Relaxed structures from a DFT study of an O vacancy holding one H in amorphous In-Zn oxide (In:Zn = 5:1)

They can include metastable forms and reference structures, such as a clean host or a free molecule. Learned potentials proposed many of the starting structures, and made any amorphous part.

A periodic cell (HIn60O101Zn12, charge +1), relaxed in r2SCAN:
174
Lattice="13.2524 0 0 0 13.2524 0 0 0 13.2524" pbc="T T T"
In 10.805 6.956 0.02
In 6.826 9.666 0.045
O 4.312 2.36 0.139
O 4.726 9.875 0.239
In 7.474 6.452 0.29
Zn 4.287 11.709 0.353
O 6.358 4.697 0.471
In 10.082 11.492 0.602
O 11.422 2.834 0.705
O 6.035 12.706 0.781
O 8.821 13.248 0.759
O 1.716 4.14 0.973
Zn 9.743 4.343 1.084
O 1.51 9.256 1.31
O 3.087 12.938 1.32
O 6.848 8.093 1.38
O 11.694 10.211 1.498
O 8.418 10.502 1.451
In 4.814 1.039 1.741
In 10.138 1.383 1.676
In 12.967 11.969 1.746
In 1.63 2.197 1.779
In 12.655 4.565 1.847
In 2.306 5.96 1.912
In 12.92 8.318 1.913
O 10.915 7.642 1.999
O 8.381 5.721 2.091
O 11.052 12.763 2.073
O 8.816 2.966 2.17
In 6.986 4.111 2.396
O 3.518 7.645 2.395
O 0.579 0.551 2.507
In 7.253 12.012 2.47
O 0.353 6.346 2.623
Zn 10.167 9.517 2.646
O 10.837 4.75 2.857
O 5.98 2.37 2.984
O 3.236 1.821 3.062
Zn 7.306 8.611 3.079
O 0.37 3.269 3.169
In 2.292 9.352 3.314
O 0.901 11.288 3.299
In 2.456 12.8 3.345
In 9.856 6.554 3.472
O 5.553 12.991 3.495
O 8.385 0.008 3.646
O 10.922 1.649 3.737
O 3.014 5.017 3.693
O 3.5 10.981 3.743
O 6.812 10.405 3.939
O 5.763 4.881 3.962
O 9.093 8.474 3.978
O 0.132 8.868 3.979
In 4.317 3.287 4.175
In 9.803 3.394 4.181
In 4.398 6.874 4.162
O 10.761 10.641 4.222
In 12.992 1.435 4.259
In 10.296 12.797 4.276
Zn 1.209 4.448 4.472
O 6.401 7.536 4.486
In 6.817 1.102 4.665
In 12.823 10.823 4.856
In 5.183 11.35 4.89
O 8.867 5.378 4.971
O 1.773 0.596 5.13
O 2.795 8.174 5.094
O 11.229 7.132 5.215
O 12.267 12.92 5.24
O 8.294 2.46 5.333
In 0.105 7.426 5.437
Zn 7.026 9.077 5.534
In 6.882 5.678 5.586
O 0.296 2.886 5.723
In 10.36 9.11 5.745
O 5.113 1.832 5.837
O 1.056 5.693 5.923
O 3.333 3.785 6.139
O 10.722 3.881 6.094
O 4.822 6.228 6.231
O 1.23 10.527 6.192
O 6.444 12.664 6.2
O 9.67 12.857 6.306
O 5.304 9.495 6.464
O 3.804 11.757 6.515
In 2.05 2.236 6.598
In 10.075 5.833 6.688
In 3.133 9.573 6.731
O 8.524 9.709 6.661
In 1.836 12.455 6.67
O 11.708 10.505 6.78
In 2.863 6.002 6.876
In 8.128 11.777 6.981
In 9.097 2.776 7.22
O 6.823 4.198 7.231
O 7.573 6.932 7.214
In 12.299 3.316 7.344
In 11.473 12.823 7.334
In 4.996 3.328 7.387
In 4.865 0.129 7.483
O 0.178 8.131 7.452
O 10.501 7.635 7.709
In 5.527 7.74 7.696
O 2.738 0.752 7.884
O 11.14 1.693 7.877
O 3.346 7.8 7.971
O 0.222 12.62 8.035
In 0.094 10.184 8.106
O 0.856 2.724 8.44
O 9.4 4.631 8.386
O 12.517 5.072 8.437
In 8.659 8.363 8.433
O 3.007 4.881 8.649
O 2.155 10.144 8.729
O 8.57 1.611 8.78
O 5.301 1.83 8.805
In 12.317 7.109 8.851
In 7.371 5.304 8.987
O 7.726 11.794 8.957
O 6.739 8.889 9.128
O 5.59 6.344 9.304
In 1.018 0.897 9.413
In 1.102 4.64 9.399
O 4.707 12.401 9.399
O 10.936 12.492 9.379
Zn 7.106 2.111 9.8
In 6.141 10.826 9.832
In 10.375 1.377 9.927
In 2.54 8.315 9.894
O 8.671 6.667 9.987
O 0.974 6.81 10.038
O 9.529 9.505 10.008
O 12.697 10.083 10.116
Zn 4.059 5.577 10.202
O 4.487 9.707 10.283
In 2.993 11.201 10.44
In 9.268 11.6 10.372
H 2.725 1.682 10.549
In 4.363 0.877 10.636
O 7.131 3.913 10.581
In 10.024 5.147 10.574
Zn 5.539 7.955 10.627
O 1.336 12.533 10.636
O 12.482 1.074 10.778
O 11.457 6.844 10.765
O 10.853 3.289 10.853
In 12.507 12.122 10.947
O 9.066 0.27 11.211
O 4.05 3.992 11.216
O 3.799 7.248 11.229
Zn 8.531 8.175 11.185
In 11.263 9.144 11.29
O 0.789 4.173 11.404
O 6.233 1.385 11.469
O 2.137 9.554 11.666
O 7.283 11.119 11.729
O 10.813 11.226 11.939
O 3.647 12.577 11.947
O 6.849 7.895 12.038
In 12.498 2.767 12.12
In 0.417 6.415 12.053
In 5.805 3.438 12.196
In 2.57 3.368 12.459
In 7.424 13.203 12.464
O 9.719 8.575 12.645
O 9.341 5.49 12.737
Zn 1.865 13.136 12.706
O 12.696 8.28 12.8
Zn 0.667 9.923 12.843
O 1.204 1.756 12.95
O 0.301 11.858 12.997
O 12.244 5.432 13.242
O 2.096 6.707 13.237
In 3.268 8.423 13.167

A periodic cell (HIn60O101Zn12, charge +1), relaxed in HSE06:
174
Lattice="13.2524 0 0 0 13.2524 0 0 0 13.2524" pbc="T T T"
O 12.259 5.463 0.008
O 2.109 6.733 0.004
In 10.821 6.977 0.015
In 6.832 9.659 0.037
O 4.333 2.347 0.126
O 4.733 9.858 0.245
In 7.482 6.447 0.296
Zn 4.313 11.709 0.351
O 6.402 4.676 0.454
In 10.083 11.521 0.6
O 8.882 0.049 0.699
O 11.442 2.844 0.699
O 6.06 12.717 0.783
O 1.766 4.146 0.983
Zn 9.74 4.362 1.1
O 1.491 9.25 1.339
O 3.108 12.936 1.327
O 6.905 8.102 1.367
O 8.405 10.55 1.423
O 11.683 10.226 1.489
In 4.816 1.041 1.73
In 10.164 1.403 1.673
In 1.625 2.219 1.793
In 12.956 11.974 1.752
In 12.649 4.583 1.854
In 2.324 5.964 1.92
In 12.929 8.311 1.946
O 10.938 7.634 2
O 8.381 5.718 2.098
O 11.058 12.778 2.073
O 8.837 2.972 2.188
In 6.995 4.103 2.388
O 3.517 7.633 2.423
O 0.584 0.564 2.511
In 7.239 11.995 2.482
O 0.371 6.337 2.61
Zn 10.184 9.521 2.64
O 5.995 2.361 2.945
O 10.841 4.763 2.872
O 3.244 1.836 3.045
Zn 7.291 8.602 3.09
O 0.362 3.284 3.165
In 2.301 9.366 3.316
O 0.877 11.301 3.305
In 2.434 12.813 3.328
In 9.854 6.561 3.472
O 5.575 12.988 3.487
O 8.393 13.232 3.635
O 10.934 1.657 3.738
O 3.036 5.008 3.703
O 3.48 11.016 3.737
O 6.776 10.399 3.943
O 5.797 4.849 3.972
O 9.102 8.48 3.955
O 0.139 8.861 4.006
In 4.337 3.284 4.157
In 9.816 3.398 4.186
In 4.372 6.901 4.193
O 10.773 10.647 4.222
In 12.998 1.441 4.263
In 10.304 12.801 4.274
Zn 1.217 4.474 4.46
O 6.381 7.538 4.487
In 6.843 1.105 4.623
In 12.823 10.823 4.866
In 5.163 11.373 4.873
O 8.87 5.397 4.98
O 1.776 0.605 5.126
O 2.837 8.249 5.078
O 11.218 7.16 5.229
O 12.264 12.928 5.239
O 8.325 2.439 5.333
In 0.078 7.444 5.483
In 6.877 5.7 5.577
Zn 6.988 9.086 5.55
O 5.145 1.837 5.731
O 0.313 2.891 5.727
In 10.344 9.129 5.73
O 1.099 5.742 5.896
O 10.726 3.893 6.098
O 3.374 3.756 6.201
O 4.804 6.239 6.222
O 1.225 10.532 6.212
O 6.428 12.656 6.206
O 9.675 12.803 6.298
O 5.297 9.493 6.508
O 3.791 11.746 6.507
In 2.052 2.241 6.615
In 1.826 12.459 6.645
In 10.064 5.835 6.688
In 3.132 9.571 6.744
O 8.521 9.706 6.656
O 11.716 10.49 6.769
In 2.878 5.955 6.916
In 8.112 11.771 6.975
In 9.102 2.801 7.217
O 6.842 4.215 7.213
O 7.538 6.947 7.212
In 5.098 3.226 7.303
In 12.303 3.308 7.334
In 11.467 12.826 7.329
In 4.856 0.057 7.509
O 0.142 8.13 7.486
O 10.476 7.61 7.723
In 5.51 7.732 7.709
O 2.734 0.736 7.864
O 11.151 1.693 7.87
O 3.33 7.794 7.968
O 0.216 12.624 8.009
In 0.085 10.183 8.11
O 9.386 4.641 8.377
O 12.515 5.065 8.421
In 8.645 8.356 8.429
O 0.848 2.708 8.452
O 2.91 4.934 8.707
O 2.14 10.123 8.744
O 8.59 1.638 8.766
O 5.326 1.768 8.751
In 12.288 7.092 8.866
O 7.718 11.755 8.944
In 7.354 5.296 8.988
O 6.737 8.874 9.143
O 5.576 6.333 9.3
In 0.998 0.873 9.39
In 1.045 4.63 9.437
O 4.705 12.371 9.415
O 10.94 12.504 9.372
Zn 7.116 2.079 9.803
In 10.374 1.38 9.916
In 2.515 8.296 9.885
In 6.146 10.803 9.851
O 8.648 6.643 9.988
O 9.52 9.505 10
O 0.93 6.821 10.078
O 12.668 10.109 10.111
Zn 4.039 5.574 10.203
O 4.484 9.708 10.294
In 9.273 11.6 10.345
In 2.977 11.18 10.448
H 2.78 1.678 10.539
In 4.375 0.834 10.646
O 7.097 3.891 10.558
In 10.012 5.149 10.582
Zn 5.536 7.941 10.631
O 1.327 12.534 10.623
O 12.476 1.074 10.784
O 11.415 6.846 10.754
O 10.843 3.293 10.853
In 12.501 12.128 10.957
O 9.029 0.263 11.153
O 3.78 7.262 11.22
Zn 8.534 8.158 11.179
O 4.044 4.02 11.26
In 11.252 9.16 11.284
O 0.776 4.157 11.43
O 6.228 1.363 11.464
O 2.122 9.546 11.666
O 7.269 11.117 11.734
O 10.802 11.244 11.936
O 3.632 12.549 11.947
O 6.852 7.885 12.045
In 12.492 2.762 12.115
In 0.435 6.433 12.089
In 5.799 3.431 12.188
In 2.579 3.353 12.473
In 7.44 13.197 12.462
O 9.729 8.573 12.628
Zn 1.869 13.138 12.723
O 9.354 5.513 12.75
O 12.686 8.286 12.789
Zn 0.663 9.919 12.867
O 1.217 1.762 12.97
O 0.3 11.861 13.011
In 3.278 8.43 13.122

A periodic cell (HIn60O101Zn12, charge +1), relaxed in r2SCAN:
174
Lattice="13.2524 0 0 0 13.2524 0 0 0 13.2524" pbc="T T T"
O 4.362 2.396 0.042
In 10.817 6.933 0.02
In 6.811 9.669 0.065
In 7.497 6.465 0.305
O 4.72 9.895 0.252
O 6.383 4.694 0.447
Zn 4.258 11.722 0.352
In 10.077 11.449 0.624
O 11.381 2.852 0.728
O 8.85 13.228 0.722
O 6.027 12.717 0.764
O 1.808 4.115 0.954
Zn 9.753 4.316 1.086
O 1.526 9.256 1.298
O 3.092 12.97 1.32
O 6.839 8.085 1.399
O 11.71 10.189 1.497
O 8.391 10.491 1.455
In 4.805 1.053 1.709
In 10.132 1.357 1.682
In 12.971 11.966 1.741
In 1.611 2.19 1.79
In 12.644 4.568 1.87
In 2.337 5.941 1.903
In 12.942 8.294 1.904
O 10.937 7.606 2.007
O 8.4 5.711 2.107
O 11.048 12.736 2.082
O 8.817 2.949 2.17
In 7 4.108 2.396
O 3.52 7.648 2.409
O 0.567 0.544 2.512
In 7.239 12.008 2.462
O 0.378 6.328 2.599
Zn 10.215 9.479 2.667
O 5.964 2.375 2.933
O 10.846 4.727 2.906
O 3.241 1.838 3.041
Zn 7.336 8.636 3.08
O 0.375 3.273 3.171
In 2.298 9.345 3.315
O 0.915 11.277 3.279
In 2.466 12.794 3.34
In 9.879 6.531 3.495
O 5.541 12.981 3.476
O 8.393 0.009 3.62
O 10.932 1.627 3.743
O 3.027 5.022 3.7
O 3.509 10.968 3.742
O 5.791 4.888 3.97
O 9.118 8.449 3.993
O 0.144 8.853 3.961
O 6.831 10.416 3.953
In 4.322 3.298 4.154
In 9.812 3.355 4.187
In 4.403 6.869 4.17
O 10.768 10.62 4.227
In 13.005 1.414 4.28
In 10.299 12.775 4.271
Zn 1.221 4.439 4.485
O 6.406 7.56 4.477
In 6.793 1.091 4.614
In 12.837 10.806 4.839
In 5.185 11.35 4.894
O 8.924 5.378 5.042
O 1.78 0.593 5.121
O 2.768 8.136 5.109
O 8.193 2.522 5.243
O 11.287 7.098 5.23
O 12.27 12.888 5.233
In 0.173 7.44 5.447
Zn 7.031 9.093 5.542
In 6.92 5.746 5.566
O 0.304 2.879 5.731
O 5.111 1.858 5.779
In 10.366 9.084 5.761
O 1.068 5.678 5.94
O 10.647 3.734 6.186
O 3.343 3.81 6.155
O 4.846 6.226 6.245
O 1.248 10.504 6.157
O 6.432 12.695 6.194
O 9.674 12.885 6.304
O 5.292 9.496 6.443
O 3.816 11.748 6.519
In 2.073 2.243 6.619
In 10.218 5.814 6.707
In 3.128 9.565 6.72
O 8.527 9.729 6.663
In 1.853 12.443 6.659
O 11.708 10.466 6.769
In 2.88 5.996 6.88
In 8.118 11.802 6.968
In 8.767 3.024 7.162
O 6.874 4.225 7.227
O 7.525 6.976 7.234
In 5.04 3.325 7.318
In 11.465 12.706 7.323
In 12.301 3.278 7.357
In 4.838 0.139 7.493
O 0.206 8.13 7.466
O 10.501 7.669 7.703
In 5.521 7.775 7.706
O 2.722 0.743 7.886
O 3.344 7.802 7.99
O 0.221 12.443 7.992
In 0.098 10.179 8.104
O 11.76 1.459 8.168
O 9.379 4.725 8.39
O 12.457 5.108 8.375
In 8.653 8.379 8.435
O 0.935 2.792 8.458
O 8.713 1.693 8.675
O 2.992 4.91 8.693
O 2.155 10.168 8.712
O 5.341 1.872 8.785
In 12.311 7.152 8.866
O 7.716 11.831 8.945
In 7.358 5.37 9.02
O 6.735 8.93 9.141
In 0.557 0.908 9.26
O 5.591 6.395 9.332
In 1.048 4.692 9.384
O 4.707 12.428 9.408
O 10.951 12.424 9.389
Zn 7.208 2.005 9.781
In 6.13 10.861 9.833
In 10.418 1.372 9.922
In 2.516 8.381 9.902
O 8.662 6.706 10.019
O 0.967 6.831 10.05
O 9.524 9.508 10.015
Zn 3.967 5.777 10.136
O 12.716 10.041 10.139
H 4.042 3.471 10.312
O 4.457 9.753 10.267
In 2.942 11.273 10.385
In 9.257 11.601 10.364
O 7.168 3.866 10.523
In 10.019 5.171 10.569
Zn 5.533 8.039 10.644
O 1.289 12.683 10.567
In 4.333 0.877 10.671
O 10.891 3.33 10.807
O 11.453 6.851 10.771
O 12.363 1.034 10.946
In 12.495 12.078 10.997
O 9.002 0.31 11.114
O 4.106 4.05 11.095
Zn 8.513 8.221 11.205
O 3.788 7.318 11.252
In 11.25 9.13 11.298
O 6.286 1.363 11.441
O 0.834 4.171 11.401
O 2.128 9.607 11.66
O 7.289 11.111 11.725
O 3.586 12.572 11.949
O 10.78 11.209 11.951
In 0.443 6.402 12.072
O 6.837 7.908 12.055
In 12.469 2.815 12.153
In 5.944 3.388 12.185
In 2.567 3.28 12.441
In 7.438 13.181 12.458
Zn 1.795 13.163 12.621
O 9.343 5.478 12.744
O 9.722 8.559 12.669
O 12.701 8.25 12.818
Zn 0.651 9.905 12.841
O 1.155 1.752 12.963
O 0.294 11.842 12.984
O 12.258 5.39 13.233
O 2.122 6.711 13.238
In 3.247 8.463 13.187

A periodic cell (HIn60O101Zn12, charge +1), relaxed in HSE06:
174
Lattice="13.2524 0 0 0 13.2524 0 0 0 13.2524" pbc="T T T"
O 12.276 5.412 0.001
O 2.123 6.742 0.008
In 10.842 6.954 0.019
O 4.4 2.409 0.086
In 6.8 9.67 0.059
In 7.518 6.47 0.301
O 4.716 9.874 0.276
O 6.459 4.678 0.411
Zn 4.261 11.719 0.368
O 8.914 0.04 0.636
In 10.06 11.475 0.622
O 11.384 2.868 0.726
O 6.045 12.722 0.77
O 1.893 4.095 0.918
Zn 9.764 4.327 1.086
O 1.519 9.261 1.319
O 6.91 8.097 1.386
O 8.34 10.559 1.401
O 3.121 12.972 1.363
O 11.689 10.205 1.481
In 4.809 1.055 1.704
In 10.145 1.372 1.684
In 1.62 2.209 1.796
In 12.949 11.974 1.754
In 12.637 4.583 1.882
In 2.378 5.911 1.886
In 12.986 8.261 1.921
O 10.994 7.583 2.013
O 8.428 5.713 2.096
O 11.038 12.745 2.089
O 8.851 2.961 2.192
In 7.026 4.112 2.368
O 3.515 7.627 2.422
O 0.568 0.558 2.516
In 7.213 11.996 2.475
O 0.424 6.302 2.58
Zn 10.3 9.469 2.689
O 6.007 2.374 2.862
O 10.863 4.74 2.935
O 3.249 1.863 3.027
Zn 7.345 8.643 3.087
O 0.383 3.293 3.159
In 2.313 9.361 3.315
O 0.89 11.287 3.282
In 2.442 12.807 3.334
In 9.884 6.539 3.491
O 5.567 12.983 3.477
O 8.407 13.24 3.598
O 10.951 1.634 3.746
O 3.06 5.012 3.701
O 3.486 11.003 3.763
O 5.837 4.883 3.947
O 9.149 8.462 3.963
O 0.157 8.843 3.978
O 6.801 10.42 3.965
In 4.36 3.315 4.096
In 9.836 3.36 4.194
In 4.387 6.909 4.187
O 10.798 10.625 4.247
In 13.019 1.418 4.282
In 10.307 12.781 4.274
Zn 1.242 4.47 4.466
O 6.399 7.571 4.468
In 6.828 1.114 4.556
In 12.85 10.813 4.859
In 5.17 11.384 4.894
O 8.922 5.403 5.041
O 1.777 0.589 5.117
O 2.813 8.216 5.083
O 12.264 12.9 5.235
O 8.253 2.491 5.255
O 11.283 7.128 5.25
In 6.913 5.77 5.549
In 0.157 7.461 5.489
O 5.161 1.939 5.577
Zn 6.998 9.101 5.556
O 0.327 2.882 5.731
In 10.362 9.104 5.77
O 1.125 5.73 5.907
O 3.383 3.79 6.233
O 10.66 3.767 6.191
O 4.831 6.251 6.22
O 1.246 10.514 6.183
O 6.403 12.702 6.208
O 9.676 12.822 6.3
O 5.291 9.492 6.481
O 3.812 11.713 6.544
In 2.085 2.248 6.632
In 1.862 12.449 6.65
In 10.19 5.833 6.702
In 3.129 9.56 6.732
O 8.525 9.731 6.657
O 11.721 10.466 6.775
In 2.91 5.934 6.922
In 8.09 11.799 6.96
In 8.782 3.049 7.163
In 5.151 3.208 7.204
O 6.895 4.249 7.197
O 7.5 6.996 7.221
In 12.308 3.269 7.344
In 11.462 12.71 7.323
O 0.17 8.139 7.493
In 4.844 0.025 7.596
O 10.478 7.659 7.713
In 5.507 7.771 7.715
O 2.769 0.734 7.829
O 3.329 7.794 7.983
O 0.224 12.466 7.971
In 0.094 10.191 8.119
O 11.746 1.466 8.162
O 9.37 4.747 8.382
O 12.48 5.092 8.366
In 8.629 8.373 8.432
O 0.925 2.76 8.462
O 5.467 1.781 8.63
O 8.736 1.732 8.67
O 2.136 10.146 8.737
O 2.904 4.958 8.753
In 12.299 7.127 8.871
O 7.683 11.794 8.928
In 7.337 5.347 9.023
O 6.725 8.922 9.154
In 0.527 0.898 9.272
O 5.58 6.385 9.317
In 1.008 4.659 9.426
O 10.941 12.431 9.382
O 4.675 12.415 9.505
Zn 7.188 1.947 9.77
In 10.403 1.383 9.919
In 2.497 8.356 9.897
In 6.114 10.848 9.869
O 8.628 6.683 10.019
O 9.5 9.51 10.006
O 0.931 6.827 10.087
O 12.676 10.058 10.137
Zn 3.967 5.768 10.15
O 4.444 9.741 10.276
In 9.239 11.604 10.336
H 4.039 3.468 10.408
In 2.923 11.246 10.412
O 7.127 3.834 10.492
In 10.007 5.181 10.572
Zn 5.526 8.024 10.646
O 1.236 12.658 10.556
In 4.195 0.911 10.747
O 11.41 6.863 10.743
O 10.874 3.342 10.819
O 12.335 1.039 10.945
O 8.949 0.306 11.048
In 12.456 12.077 11.003
O 4.117 4.092 11.15
O 3.769 7.326 11.248
Zn 8.504 8.208 11.196
In 11.225 9.135 11.283
O 6.246 1.341 11.441
O 0.813 4.139 11.424
O 2.099 9.582 11.66
O 7.266 11.114 11.724
O 10.744 11.216 11.944
O 3.511 12.506 11.99
In 0.468 6.397 12.102
O 6.832 7.908 12.062
In 12.456 2.81 12.156
In 5.942 3.364 12.179
In 2.587 3.176 12.409
In 7.429 13.188 12.449
O 9.73 8.546 12.649
Zn 1.742 13.153 12.606
O 9.37 5.505 12.747
O 12.693 8.24 12.814
Zn 0.632 9.901 12.854
O 1.115 1.736 12.999
O 0.251 11.835 12.998
In 3.241 8.475 13.157

A periodic cell (HIn60O101Zn12, charge +1), relaxed in r2SCAN:
174
Lattice="13.2524 0 0 0 13.2524 0 0 0 13.2524" pbc="T T T"
O 12.231 5.416 0.003
In 10.797 6.958 0.032
In 6.82 9.658 0.053
O 4.302 2.41 0.211
In 7.488 6.435 0.281
O 4.727 9.796 0.335
O 6.396 4.665 0.432
In 10.065 11.465 0.614
O 11.366 2.848 0.732
Zn 4.176 11.533 0.715
O 8.8 13.232 0.689
O 5.975 12.65 0.779
O 1.709 4.135 0.966
Zn 9.768 4.319 1.085
O 1.528 9.255 1.288
O 6.911 8.077 1.379
O 3.071 12.937 1.396
O 11.703 10.21 1.503
O 8.41 10.487 1.458
In 4.797 1.029 1.743
In 10.092 1.353 1.684
In 12.967 11.98 1.748
In 1.635 2.197 1.796
In 12.667 4.575 1.875
In 2.32 5.947 1.901
In 12.934 8.317 1.902
O 10.928 7.634 2.012
O 8.412 5.701 2.096
O 11.034 12.751 2.061
O 8.824 2.956 2.182
In 6.999 4.1 2.375
O 3.515 7.629 2.413
In 7.262 12.009 2.447
O 0.563 0.556 2.527
O 0.372 6.355 2.618
Zn 10.203 9.501 2.675
O 5.981 2.363 2.932
O 10.863 4.735 2.91
O 3.223 1.811 3.091
Zn 7.346 8.629 3.073
O 0.377 3.27 3.188
In 2.301 9.339 3.298
O 0.912 11.284 3.287
In 2.438 12.808 3.404
In 9.882 6.535 3.488
O 5.567 12.968 3.473
O 8.42 0.023 3.591
O 10.934 1.628 3.748
O 3.032 5.004 3.684
O 3.534 10.966 3.673
O 6.855 10.407 3.936
O 5.801 4.881 3.962
O 9.124 8.45 4.01
O 0.138 8.872 3.963
In 4.334 3.29 4.136
In 9.825 3.365 4.19
In 4.401 6.855 4.162
O 10.773 10.632 4.241
In 13.001 1.433 4.291
In 10.31 12.788 4.284
Zn 1.235 4.432 4.49
O 6.404 7.556 4.455
In 6.819 1.094 4.593
In 12.844 10.819 4.853
In 5.201 11.319 4.864
O 8.934 5.378 5.037
O 2.761 8.148 5.093
O 1.764 0.584 5.177
O 11.293 7.1 5.235
O 8.218 2.513 5.251
O 12.274 12.902 5.251
In 0.182 7.434 5.423
In 6.931 5.756 5.549
Zn 7.053 9.07 5.541
O 5.134 1.857 5.719
O 0.317 2.883 5.751
In 10.382 9.083 5.77
O 1.085 5.683 5.928
O 10.659 3.742 6.196
O 3.36 3.804 6.153
O 4.846 6.221 6.228
O 1.254 10.532 6.168
O 6.464 12.664 6.158
O 9.687 12.892 6.318
O 5.302 9.488 6.419
O 3.827 11.736 6.489
In 2.087 2.249 6.636
In 10.211 5.819 6.709
In 3.133 9.56 6.701
O 8.541 9.728 6.666
In 1.879 12.45 6.727
O 11.715 10.484 6.787
In 2.887 5.994 6.893
In 8.142 11.789 6.97
In 8.776 3.025 7.17
In 5.093 3.322 7.244
O 6.904 4.25 7.21
O 7.527 7.006 7.201
In 11.479 12.72 7.345
In 12.311 3.282 7.372
O 0.202 8.13 7.449
In 4.91 0.077 7.465
O 10.504 7.67 7.71
In 5.524 7.759 7.7
O 2.827 0.773 7.89
O 3.357 7.82 7.967
O 0.24 12.466 8.045
In 0.106 10.169 8.107
O 11.775 1.468 8.197
O 9.385 4.732 8.399
O 12.486 5.096 8.393
In 8.643 8.371 8.438
O 0.956 2.776 8.473
O 5.483 1.838 8.633
O 8.729 1.699 8.678
O 2.977 4.949 8.689
O 2.16 10.162 8.701
In 12.324 7.137 8.858
O 7.683 11.843 8.935
In 7.351 5.322 9.06
O 6.718 8.93 9.137
In 0.547 0.931 9.322
O 5.58 6.354 9.316
In 1.079 4.685 9.41
O 10.926 12.449 9.41
O 4.651 12.478 9.452
In 6.101 10.88 9.833
In 10.411 1.383 9.937
Zn 7.268 1.929 9.882
In 2.542 8.347 9.889
O 8.648 6.704 10.016
O 9.501 9.528 10.01
O 0.955 6.846 10.051
O 12.704 10.064 10.139
In 4.084 1.357 10.212
Zn 4.054 5.58 10.226
O 4.454 9.749 10.28
In 2.966 11.292 10.338
In 9.217 11.627 10.375
O 7.184 3.822 10.553
In 10.017 5.172 10.578
Zn 5.528 8 10.616
O 1.326 12.688 10.612
O 10.891 3.327 10.819
O 11.447 6.86 10.762
O 12.358 1.024 10.981
In 12.495 12.073 11.007
O 8.884 0.363 11.073
O 4.068 3.928 11.159
O 3.797 7.266 11.224
Zn 8.497 8.223 11.197
In 11.234 9.139 11.282
O 6.107 1.336 11.415
O 0.782 4.188 11.415
O 2.136 9.601 11.634
O 7.27 11.116 11.722
O 10.755 11.236 11.941
O 6.821 7.898 12.043
In 0.407 6.407 12.064
H 4.268 12.98 12.052
In 12.468 2.827 12.174
In 5.823 3.363 12.182
O 3.571 12.317 12.152
In 7.332 13.205 12.447
In 2.58 3.336 12.453
Zn 1.776 13.182 12.626
O 9.349 5.488 12.736
O 9.712 8.579 12.653
O 12.685 8.27 12.809
Zn 0.67 9.902 12.826
O 1.181 1.766 12.971
O 0.295 11.841 12.99
In 3.253 8.415 13.121
O 2.095 6.699 13.227
